Relaxed structures from a DFT study of interstitial N at the (211) twin boundary in θ-CuAl2

They can include metastable forms and reference structures, such as a clean host or a free molecule. Learned potentials proposed many of the starting structures, and made any amorphous part.

A bicrystal and its third vector (Al48Cu24N), relaxed in r2SCAN:
73
Lattice="7.6847 0 -0.0055 0.8445 4.8015 -0.0063 -0.0202 -0.0333 28.2932" pbc="T T T"
Cu 1.458 2.085 0.714
Al 5.304 4.068 1.018
Al 6.815 1.185 1.311
Al 2.372 4.44 1.489
Al 3.797 1.897 1.706
Cu 7.626 3.553 1.83
Cu 5.316 0.298 3.064
Al 1.448 2.051 3.264
Al 6.142 2.618 3.708
Al 3.83 4.226 3.684
Al 8.465 4.711 4.02
Cu 3.789 1.754 4.246
Cu 2.275 3.203 5.416
Al 5.284 0.212 5.617
Al 7.622 2.357 5.944
Al 2.301 0.736 6.082
Al 4.628 2.892 6.367
Cu 8.471 4.685 6.576
Cu 6.118 1.349 7.735
Al 2.282 3.133 7.972
Al 3.773 0.472 8.326
Al 6.94 3.684 8.358
Al 0.791 0.994 8.715
Cu 4.611 2.802 8.923
Cu 3.128 4.231 10.158
Al 6.122 1.265 10.284
Al 0.753 3.405 10.548
Al 3.19 1.757 10.799
Al 5.511 3.931 11.068
Cu 0.802 0.954 11.245
Cu 6.935 2.368 12.379
Al 3.293 4.273 12.69
Al 4.711 1.631 13.118
Al 7.972 4.611 13.098
Al 1.482 1.907 13.455
N 1.867 3.701 13.719
Cu 5.533 4.007 13.704
Cu 6.964 2.483 14.894
Al 3.238 0.707 15.223
Al 1.637 3.555 15.58
Al 6.086 0.221 15.687
Al 4.7 2.87 15.902
Cu 0.879 1.205 16.073
Cu 3.18 4.446 17.264
Al 7.023 2.673 17.466
Al 4.652 0.517 17.896
Al 2.349 2.128 17.93
Al 0.01 0.016 18.227
Cu 4.688 2.989 18.471
Cu 6.203 1.536 19.63
Al 3.198 4.529 19.832
Al 0.854 2.397 20.156
Al 6.179 4.007 20.282
Al 3.846 1.851 20.587
Cu 0.009 0.067 20.793
Cu 2.353 3.398 21.963
Al 6.203 1.617 22.188
Al 4.703 4.263 22.524
Al 1.522 1.072 22.586
Al 7.697 3.754 22.933
Cu 3.865 1.93 23.139
Cu 5.361 0.488 24.343
Al 2.372 3.456 24.502
Al 7.699 1.368 24.787
Al 5.332 2.962 24.99
Al 3.037 0.762 25.274
Cu 7.711 3.847 25.493
Cu 1.552 2.301 26.556
Al 5.395 0.625 26.932
Al 0.683 0.039 27.203
Al 3.791 3.04 27.266
Al 6.992 2.782 27.577
Cu 3.054 0.666 27.839
